Relaxed structures from a DFT study of V on W's site at the top of the slip by 1/2[1-11] on (110) in W (Im-3m)

They can include metastable forms and reference structures, such as a clean host or a free molecule. Learned potentials proposed many of the starting structures, and made any amorphous part.

A guest at one site (VW119), relaxed in r2SCAN with the slip held:
120
Lattice="7.3183 -5.1748 0 1.8296 10.3497 0 0.4574 -1.2937 22.5901" pbc="T T T"
W 5.489 -3.881 1.03
W 1.829 -1.294 1.03
W 4.574 -1.294 1.03
W 7.319 -1.294 1.03
W 0.915 1.294 1.03
W 3.659 1.294 1.03
W 6.404 1.294 1.03
W 2.745 3.881 1.03
W 5.489 3.881 1.03
W 8.233 3.881 1.03
W 1.83 6.469 1.03
W 4.574 6.468 1.031
W 7.318 -5.175 3.275
W 3.659 -2.588 3.274
W 6.404 -2.587 3.274
W 2.744 0 3.274
W 5.489 0 3.274
W 8.234 0 3.276
W 1.83 2.587 3.275
W 4.574 2.588 3.275
W 7.319 2.588 3.275
W 3.659 5.175 3.275
W 6.404 5.175 3.275
W 2.744 7.762 3.276
W 5.488 -3.881 5.515
W 1.83 -1.294 5.514
W 4.574 -1.294 5.513
W 7.318 -1.293 5.514
W 0.915 1.294 5.514
W 3.66 1.293 5.515
W 6.405 1.294 5.515
W 2.743 3.879 5.519
W 5.489 3.881 5.516
W 8.234 3.883 5.519
W 1.83 6.469 5.517
W 4.573 6.468 5.515
W 3.659 -2.585 7.749
W 6.408 -2.591 7.749
W 2.739 0.003 7.749
W 5.489 -0.002 7.748
W 7.323 -5.169 7.757
W 8.234 -0.003 7.751
W 1.824 2.582 7.757
W 4.574 2.587 7.75
W 7.317 2.587 7.751
W 3.661 5.176 7.751
W 6.404 5.175 7.75
W 2.744 7.765 7.751
W 5.511 -3.879 9.984
W 1.826 -1.266 9.991
W 4.574 -1.293 9.987
W 7.322 -1.322 9.991
V 0.915 1.295 9.96
W 3.636 1.292 9.984
W 6.404 1.282 9.988
W 2.737 3.868 9.991
W 5.489 3.881 9.993
W 8.24 3.894 9.991
W 1.83 6.468 9.987
W 4.573 6.48 9.988
W 6.869 -3.876 12.382
W 3.202 -1.293 12.418
W 5.947 -1.295 12.419
W 2.277 1.288 12.381
W 5.032 1.294 12.416
W 7.775 1.296 12.423
W 1.371 3.885 12.422
W 4.116 3.879 12.422
W 6.862 3.883 12.423
W 3.203 6.467 12.422
W 5.946 6.468 12.416
W 2.288 9.052 12.422
W 5.035 -2.59 14.655
W 7.777 -2.59 14.654
W 1.372 0.002 14.654
W 4.113 0.002 14.655
W 6.86 0 14.661
W 3.199 2.586 14.655
W 5.945 2.588 14.661
W 8.69 2.587 14.663
W 2.287 5.175 14.663
W 5.032 5.175 14.661
W 7.779 5.176 14.655
W 4.118 7.762 14.662
W 6.861 -3.881 16.892
W 3.202 -1.294 16.893
W 5.946 -1.294 16.893
W 2.287 1.293 16.893
W 5.03 1.294 16.894
W 7.776 1.294 16.896
W 1.372 3.88 16.894
W 4.116 3.88 16.894
W 6.861 3.882 16.894
W 3.202 6.468 16.896
W 5.947 6.468 16.894
W 2.287 9.057 16.894
W 5.031 -2.587 19.135
W 7.775 -2.588 19.134
W 1.373 0 19.134
W 4.117 0 19.135
W 6.861 0 19.135
W 3.201 2.587 19.135
W 5.946 2.587 19.135
W 8.69 2.588 19.135
W 2.287 5.174 19.135
W 5.032 5.175 19.135
W 7.776 5.175 19.135
W 4.116 7.763 19.135
W 6.861 -3.881 21.379
W 3.202 -1.294 21.38
W 5.946 -1.294 21.379
W 2.287 1.294 21.379
W 5.032 1.294 21.379
W 7.776 1.294 21.379
W 1.372 3.881 21.38
W 4.117 3.881 21.38
W 6.861 3.881 21.38
W 3.202 6.468 21.38
W 5.946 6.469 21.379
W 2.287 9.056 21.38

A guest at one site (VW119), relaxed in r2SCAN with the slip held:
120
Lattice="7.3183 -5.1748 0 1.8296 10.3497 0 0.4574 -1.2937 22.5901" pbc="T T T"
W 5.489 -3.881 1.031
W 1.829 -1.294 1.031
W 4.574 -1.294 1.031
W 7.319 -1.294 1.032
W 0.915 1.293 1.032
W 3.659 1.294 1.032
W 6.404 1.294 1.032
W 2.744 3.881 1.032
W 5.489 3.881 1.032
W 8.233 3.881 1.032
W 1.829 6.469 1.032
W 4.574 6.468 1.031
W 7.318 -5.175 3.277
W 3.659 -2.587 3.275
W 6.404 -2.588 3.276
W 2.744 0 3.275
W 5.49 0.001 3.275
W 8.233 0 3.277
W 1.828 2.585 3.28
W 4.574 2.587 3.277
W 7.32 2.59 3.28
W 3.658 5.174 3.275
W 6.404 5.175 3.275
W 2.744 7.763 3.276
W 5.494 -3.885 5.519
W 1.825 -1.29 5.519
W 4.574 -1.295 5.513
W 7.318 -1.296 5.515
W 0.91 1.286 5.525
W 3.658 1.292 5.515
W 6.403 1.293 5.515
W 2.745 3.882 5.515
W 5.49 3.883 5.515
W 8.238 3.889 5.526
W 1.83 6.471 5.515
W 4.574 6.47 5.513
V 7.318 -5.175 7.736
W 3.659 -2.587 7.744
W 6.408 -2.601 7.743
W 2.73 -0.001 7.743
W 5.486 -0.005 7.746
W 8.233 0 7.747
W 1.826 2.581 7.744
W 4.574 2.587 7.746
W 7.322 2.594 7.744
W 3.662 5.179 7.746
W 6.418 5.176 7.743
W 2.74 7.776 7.743
W 5.495 -3.888 9.973
W 1.823 -1.287 9.973
W 4.573 -1.295 9.984
W 7.318 -1.303 9.983
W 0.905 1.275 9.967
W 3.657 1.291 9.982
W 6.405 1.293 9.984
W 2.743 3.882 9.984
W 5.491 3.884 9.982
W 8.243 3.901 9.967
W 1.829 6.478 9.983
W 4.575 6.47 9.985
W 6.86 -3.88 12.414
W 3.202 -1.294 12.416
W 5.947 -1.292 12.42
W 2.284 1.294 12.411
W 5.031 1.294 12.418
W 7.776 1.293 12.42
W 1.372 3.882 12.42
W 4.117 3.881 12.418
W 6.864 3.881 12.411
W 3.201 6.467 12.42
W 5.947 6.469 12.417
W 2.287 9.054 12.414
W 5.031 -2.588 14.66
W 7.776 -2.588 14.66
W 1.372 0 14.658
W 4.115 0.001 14.659
W 6.861 0 14.662
W 3.201 2.587 14.66
W 5.947 2.588 14.66
W 8.691 2.588 14.66
W 2.287 5.174 14.662
W 5.032 5.174 14.659
W 7.776 5.175 14.658
W 4.117 7.762 14.66
W 6.861 -3.881 16.895
W 3.202 -1.294 16.895
W 5.946 -1.294 16.896
W 2.287 1.294 16.896
W 5.031 1.294 16.896
W 7.776 1.294 16.896
W 1.372 3.881 16.896
W 4.117 3.881 16.896
W 6.861 3.881 16.895
W 3.202 6.468 16.896
W 5.946 6.469 16.896
W 2.287 9.056 16.895
W 5.031 -2.588 19.137
W 7.776 -2.587 19.137
W 1.372 0 19.137
W 4.117 0 19.137
W 6.861 0 19.137
W 3.202 2.587 19.137
W 5.946 2.588 19.137
W 8.69 2.588 19.137
W 2.287 5.175 19.137
W 5.031 5.175 19.137
W 7.776 5.175 19.137
W 4.117 7.762 19.137
W 6.861 -3.881 21.381
W 3.202 -1.294 21.381
W 5.946 -1.294 21.382
W 2.287 1.294 21.381
W 5.031 1.294 21.381
W 7.776 1.294 21.381
W 1.372 3.881 21.381
W 4.116 3.881 21.382
W 6.861 3.881 21.381
W 3.202 6.469 21.381
W 5.946 6.469 21.381
W 2.287 9.056 21.382

A guest at one site (VW119), relaxed in r2SCAN with the slip held:
120
Lattice="7.3183 -5.1748 0 1.8296 10.3497 0 0.4574 -1.2937 22.5901" pbc="T T T"
W 5.489 -3.881 1.033
W 1.83 -1.293 1.033
W 4.574 -1.294 1.032
W 7.318 -1.294 1.033
W 0.915 1.294 1.035
W 3.659 1.293 1.033
W 6.404 1.294 1.032
W 2.743 3.879 1.037
W 5.489 3.881 1.034
W 8.235 3.884 1.037
W 1.83 6.469 1.034
W 4.574 6.468 1.032
W 7.324 -5.167 3.287
W 3.66 -2.586 3.274
W 6.409 -2.591 3.28
W 2.739 0.004 3.28
W 5.488 -0.001 3.274
W 8.232 -0.002 3.276
W 1.824 2.58 3.287
W 4.572 2.586 3.276
W 7.318 2.587 3.276
W 3.66 5.176 3.276
W 6.405 5.177 3.276
W 2.745 7.765 3.276
W 5.504 -3.88 5.509
W 1.825 -1.279 5.51
W 4.574 -1.294 5.51
W 7.323 -1.309 5.51
V 0.915 1.294 5.509
W 3.644 1.293 5.509
W 6.4 1.289 5.51
W 2.74 3.875 5.51
W 5.489 3.881 5.51
W 8.237 3.888 5.51
W 1.83 6.468 5.51
W 4.577 6.473 5.51
W 7.324 -5.166 7.727
W 3.66 -2.586 7.742
W 6.409 -2.592 7.734
W 2.739 0.004 7.734
W 5.488 -0.001 7.742
W 8.232 -0.003 7.739
W 1.824 2.579 7.727
W 4.572 2.586 7.739
W 7.318 2.587 7.74
W 3.66 5.176 7.74
W 6.406 5.177 7.739
W 2.745 7.765 7.739
W 5.489 -3.881 9.982
W 1.83 -1.292 9.981
W 4.574 -1.294 9.982
W 7.318 -1.296 9.981
W 0.915 1.294 9.979
W 3.659 1.293 9.982
W 6.404 1.294 9.982
W 2.742 3.878 9.976
W 5.489 3.881 9.98
W 8.236 3.884 9.975
W 1.83 6.469 9.98
W 4.573 6.468 9.982
W 6.861 -3.881 12.419
W 3.202 -1.294 12.42
W 5.946 -1.294 12.42
W 2.287 1.294 12.419
W 5.031 1.294 12.419
W 7.776 1.294 12.419
W 1.373 3.881 12.417
W 4.116 3.88 12.416
W 6.861 3.882 12.417
W 3.201 6.468 12.419
W 5.946 6.468 12.419
W 2.286 9.056 12.417
W 5.031 -2.587 14.662
W 7.776 -2.588 14.662
W 1.372 0 14.662
W 4.117 0 14.662
W 6.861 0 14.662
W 3.202 2.587 14.662
W 5.946 2.588 14.662
W 8.69 2.588 14.662
W 2.287 5.175 14.662
W 5.031 5.175 14.662
W 7.776 5.175 14.662
W 4.116 7.762 14.662
W 6.861 -3.881 16.897
W 3.202 -1.294 16.898
W 5.946 -1.294 16.898
W 2.287 1.294 16.898
W 5.032 1.294 16.898
W 7.776 1.294 16.897
W 1.372 3.881 16.898
W 4.117 3.881 16.897
W 6.861 3.881 16.897
W 3.202 6.468 16.898
W 5.946 6.468 16.897
W 2.287 9.056 16.897
W 5.031 -2.587 19.138
W 7.776 -2.587 19.138
W 1.372 0 19.139
W 4.116 0 19.138
W 6.861 0 19.139
W 3.202 2.587 19.139
W 5.946 2.587 19.138
W 8.69 2.587 19.139
W 2.287 5.175 19.138
W 5.031 5.175 19.139
W 7.776 5.175 19.138
W 4.116 7.762 19.139
W 6.861 -3.881 21.383
W 3.202 -1.294 21.383
W 5.946 -1.294 21.382
W 2.287 1.294 21.384
W 5.031 1.294 21.384
W 7.776 1.294 21.383
W 1.373 3.881 21.384
W 4.116 3.881 21.384
W 6.861 3.881 21.384
W 3.201 6.469 21.384
W 5.946 6.469 21.382
W 2.287 9.056 21.384

A guest at one site (VW119), relaxed in r2SCAN with the slip held:
120
Lattice="7.3183 -5.1748 0 1.8296 10.3497 0 0.4574 -1.2937 22.5901" pbc="T T T"
W 5.494 -3.885 1.037
W 1.824 -1.29 1.037
W 4.573 -1.295 1.031
W 7.318 -1.296 1.033
W 0.909 1.286 1.044
W 3.657 1.292 1.033
W 6.403 1.293 1.032
W 2.745 3.882 1.032
W 5.491 3.883 1.033
W 8.239 3.889 1.044
W 1.83 6.471 1.033
W 4.575 6.47 1.031
V 7.318 -5.175 3.271
W 3.659 -2.587 3.271
W 6.408 -2.603 3.271
W 2.729 -0.001 3.271
W 5.485 -0.005 3.271
W 8.233 0 3.271
W 1.825 2.581 3.271
W 4.574 2.587 3.271
W 7.323 2.594 3.271
W 3.663 5.179 3.271
W 6.419 5.176 3.271
W 2.74 7.778 3.271
W 5.494 -3.885 5.501
W 1.824 -1.29 5.501
W 4.573 -1.295 5.507
W 7.318 -1.296 5.505
W 0.91 1.286 5.493
W 3.657 1.292 5.505
W 6.403 1.293 5.506
W 2.745 3.882 5.506
W 5.491 3.883 5.505
W 8.238 3.889 5.493
W 1.83 6.471 5.505
W 4.575 6.47 5.507
W 7.318 -5.175 7.737
W 3.659 -2.587 7.74
W 6.403 -2.588 7.74
W 2.744 0 7.74
W 5.489 0 7.74
W 8.233 0 7.738
W 1.828 2.585 7.735
W 4.574 2.587 7.738
W 7.32 2.59 7.735
W 3.659 5.174 7.74
W 6.404 5.175 7.74
W 2.744 7.763 7.74
W 5.489 -3.882 9.983
W 1.829 -1.293 9.983
W 4.574 -1.294 9.983
W 7.319 -1.294 9.981
W 0.915 1.294 9.981
W 3.659 1.294 9.982
W 6.404 1.294 9.982
W 2.744 3.881 9.982
W 5.489 3.88 9.982
W 8.233 3.881 9.981
W 1.829 6.469 9.981
W 4.574 6.468 9.983
W 6.861 -3.881 12.42
W 3.202 -1.294 12.421
W 5.946 -1.294 12.42
W 2.287 1.293 12.42
W 5.032 1.294 12.42
W 7.776 1.294 12.42
W 1.372 3.881 12.42
W 4.116 3.881 12.42
W 6.861 3.881 12.42
W 3.201 6.468 12.421
W 5.946 6.469 12.421
W 2.287 9.056 12.42
W 5.031 -2.587 14.664
W 7.776 -2.587 14.664
W 1.372 0 14.664
W 4.117 0 14.664
W 6.861 0 14.664
W 3.202 2.587 14.664
W 5.946 2.588 14.664
W 8.69 2.587 14.664
W 2.287 5.175 14.664
W 5.031 5.175 14.664
W 7.776 5.175 14.664
W 4.117 7.762 14.664
W 6.861 -3.881 16.899
W 3.202 -1.294 16.899
W 5.946 -1.294 16.9
W 2.287 1.294 16.899
W 5.031 1.294 16.899
W 7.776 1.294 16.899
W 1.372 3.881 16.899
W 4.116 3.881 16.9
W 6.861 3.881 16.899
W 3.202 6.469 16.899
W 5.946 6.469 16.899
W 2.287 9.056 16.899
W 5.031 -2.587 19.139
W 7.776 -2.588 19.141
W 1.372 0 19.141
W 4.116 0 19.141
W 6.861 0.001 19.141
W 3.201 2.587 19.141
W 5.947 2.587 19.141
W 8.691 2.588 19.141
W 2.287 5.175 19.141
W 5.031 5.175 19.14
W 7.776 5.175 19.14
W 4.116 7.762 19.14
W 6.861 -3.882 21.384
W 3.201 -1.294 21.384
W 5.946 -1.293 21.384
W 2.285 1.291 21.388
W 5.031 1.294 21.385
W 7.777 1.296 21.388
W 1.372 3.881 21.385
W 4.116 3.881 21.384
W 6.861 3.881 21.384
W 3.202 6.469 21.384
W 5.946 6.469 21.384
W 2.287 9.056 21.386

A guest at one site (VW119), relaxed in r2SCAN with the slip held:
120
Lattice="7.3183 -5.1748 0 1.8296 10.3497 0 0.4574 -1.2937 22.5901" pbc="T T T"
W 5.504 -3.88 1.028
W 1.825 -1.279 1.028
W 4.574 -1.294 1.028
W 7.323 -1.309 1.028
V 0.915 1.294 1.027
W 3.644 1.293 1.028
W 6.4 1.289 1.028
W 2.74 3.875 1.028
W 5.489 3.881 1.028
W 8.238 3.888 1.028
W 1.83 6.468 1.028
W 4.577 6.473 1.028
W 7.324 -5.167 3.255
W 3.66 -2.586 3.268
W 6.409 -2.591 3.262
W 2.739 0.004 3.262
W 5.488 -0.001 3.268
W 8.232 -0.003 3.266
W 1.824 2.58 3.255
W 4.572 2.586 3.266
W 7.318 2.587 3.267
W 3.66 5.176 3.267
W 6.406 5.176 3.266
W 2.745 7.765 3.266
W 5.489 -3.881 5.506
W 1.83 -1.293 5.506
W 4.574 -1.294 5.506
W 7.318 -1.294 5.506
W 0.915 1.294 5.503
W 3.659 1.293 5.506
W 6.404 1.294 5.506
W 2.742 3.879 5.501
W 5.489 3.881 5.505
W 8.235 3.884 5.501
W 1.83 6.469 5.505
W 4.574 6.468 5.506
W 7.318 -5.175 7.74
W 3.659 -2.587 7.741
W 6.404 -2.588 7.741
W 2.744 0 7.741
W 5.489 0 7.741
W 8.233 0 7.74
W 1.83 2.587 7.74
W 4.574 2.588 7.74
W 7.319 2.588 7.74
W 3.659 5.174 7.74
W 6.404 5.174 7.74
W 2.744 7.762 7.74
W 5.489 -3.882 9.984
W 1.829 -1.294 9.984
W 4.574 -1.294 9.984
W 7.319 -1.293 9.984
W 0.915 1.294 9.984
W 3.659 1.294 9.984
W 6.404 1.294 9.983
W 2.744 3.881 9.984
W 5.489 3.881 9.984
W 8.233 3.881 9.984
W 1.83 6.469 9.984
W 4.574 6.468 9.983
W 6.861 -3.881 12.422
W 3.202 -1.294 12.422
W 5.946 -1.294 12.422
W 2.287 1.294 12.422
W 5.032 1.294 12.422
W 7.776 1.293 12.422
W 1.372 3.881 12.422
W 4.116 3.881 12.422
W 6.861 3.881 12.422
W 3.201 6.469 12.422
W 5.946 6.468 12.422
W 2.287 9.056 12.422
W 5.031 -2.587 14.665
W 7.776 -2.587 14.666
W 1.372 0 14.666
W 4.117 0 14.665
W 6.861 0 14.666
W 3.202 2.587 14.666
W 5.946 2.587 14.665
W 8.69 2.587 14.666
W 2.287 5.175 14.665
W 5.031 5.175 14.666
W 7.776 5.175 14.665
W 4.116 7.762 14.665
W 6.861 -3.881 16.901
W 3.202 -1.294 16.901
W 5.946 -1.294 16.9
W 2.287 1.293 16.902
W 5.031 1.294 16.902
W 7.776 1.294 16.901
W 1.372 3.881 16.902
W 4.116 3.881 16.901
W 6.861 3.881 16.902
W 3.202 6.469 16.902
W 5.946 6.469 16.9
W 2.287 9.056 16.902
W 5.031 -2.587 19.141
W 7.775 -2.588 19.141
W 1.372 0 19.144
W 4.116 0 19.141
W 6.861 0.001 19.141
W 3.2 2.585 19.145
W 5.946 2.587 19.142
W 8.692 2.59 19.146
W 2.287 5.175 19.142
W 5.031 5.174 19.141
W 7.776 5.175 19.141
W 4.117 7.763 19.141
W 6.866 -3.885 21.389
W 3.196 -1.29 21.389
W 5.945 -1.295 21.382
W 2.282 1.286 21.396
W 5.029 1.292 21.384
W 7.775 1.293 21.384
W 1.372 3.879 21.384
W 4.117 3.882 21.384
W 6.863 3.883 21.384
W 3.203 6.471 21.384
W 5.947 6.47 21.382
W 2.292 9.063 21.396
